Relaxed point defects in Sc4HfN5 (Immm)

Each is one defect in a periodic cell, named by the atoms that it adds and removes. Nearby atoms may have rearranged, and its site needn't be the most stable one. Unless it was free, the lattice is the bulk crystal's, which may come from another functional.

One interstitial As atom (AsHf7N35Sc28), relaxed in r2SCAN with the lattice free:
71
Lattice="-3.2257 -9.0751 -0.0229 -4.8418 2.2902 8.0427 -4.8363 2.2477 -8.0275" pbc="T T T"
N -6.466 -2.282 -6.496
Sc -6.432 -4.527 -6.436
Sc -6.443 -0.006 -6.424
Sc -7.857 -6.828 -4.979
N -8.037 -4.514 -4.864
Sc -8.065 -2.273 -4.866
N -4.798 -0.047 -4.862
Sc -4.81 -2.299 -4.844
N -6.371 -6.807 -3.262
Sc -6.442 -4.533 -3.279
N -6.437 -2.325 -3.264
N -3.209 -2.3 -3.269
N -9.698 -2.22 -3.257
Sc -6.433 -0.195 -3.327
As -6.453 2.337 -3.337
Sc -9.675 -4.301 -3.246
Sc -3.189 -0.024 -3.247
N -6.437 1.292 -1.884
Sc -4.799 -6.795 -1.681
Sc -4.802 -2.282 -1.667
Sc -7.886 -6.775 -1.578
N -11.301 -4.488 -1.57
N -8.027 -4.498 -1.569
N -4.827 -4.544 -1.584
Sc -8.067 -2.254 -1.63
N -8.307 -0.155 -1.568
N -4.591 -0.183 -1.585
N -1.57 0.002 -1.587
Sc -8.223 2.292 -1.55
Hf -3.234 -9.039 -0.053
Hf -6.439 0.087 -0.15
N -6.398 -6.789 -0.014
N -3.219 -6.796 -0.039
Hf -9.668 -4.535 -0.005
Hf -6.431 -4.499 -0.026
Hf -3.221 -4.528 -0.033
N -9.689 -2.258 0.003
N -3.202 -2.29 -0.02
N -6.442 -2.249 -0.046
Hf -9.681 -0.015 -0.015
Hf -3.196 -0.026 -0.049
N -9.712 2.279 0.012
N -6.44 2.424 0.224
N -11.251 -4.501 1.52
N -8.031 -4.49 1.537
N -4.837 -4.521 1.521
N -8.053 0.011 1.51
N -4.879 0.017 1.476
N -1.589 0.008 1.51
Sc -8.073 -6.765 1.609
Sc -4.835 -6.805 1.621
Sc -4.857 -2.267 1.581
Sc -8.053 -2.239 1.597
Sc -8.029 2.264 1.638
N -3.259 -2.282 3.148
Sc -3.421 -0.008 3.051
N -6.46 -6.757 3.169
Sc -9.633 -4.51 3.227
Sc -6.464 -4.495 3.185
N -9.66 -2.249 3.189
N -6.466 -2.246 3.169
Sc -6.478 0.014 3.197
N -6.428 2.283 3.226
Sc -8.058 -6.786 4.751
N -8.052 -4.506 4.788
Sc -4.855 -2.256 4.775
Sc -8.058 -2.244 4.763
N -4.903 0.02 4.779
Sc -6.479 -4.496 6.382
Sc -6.463 0.006 6.362
N -6.492 -2.242 6.452
